Relaxed surfaces of BaMoO3 (Pm-3m)

Miller indices refer to the conventional cell with roughly a = 4.0 Å. A slab's termination, or an adsorbate's site, needn't be the most stable one. Unless it was free, the lattice is the bulk crystal's, which may come from another functional.

A (100) slab with N added as an adsorbate (Ba4Mo4NO12, net moment 1.3 μB), relaxed in RPBE with the first 10 atoms held:
21
Lattice="5.8034 0 0 0 5.8034 0 0 0 21.929" pbc="T T F"
O 2.902 0 6.699
O 0 2.902 6.699
Ba 0 0 6.778
Ba 2.902 2.902 6.778
Mo 2.902 0 8.693
O 1.451 1.451 8.693
O 4.353 1.451 8.693
Mo 0 2.902 8.693
O 1.451 4.353 8.693
O 4.353 4.353 8.693
O 2.902 0 10.593
O 0 2.902 10.835
Ba -0.001 0 10.962
Ba 2.901 2.902 10.962
Mo 5.803 2.902 12.716
O 1.407 1.495 12.858
O 4.396 1.495 12.858
O 1.407 4.309 12.858
O 4.396 4.309 12.858
Mo 2.901 0 13.277
N 2.9 0 14.919
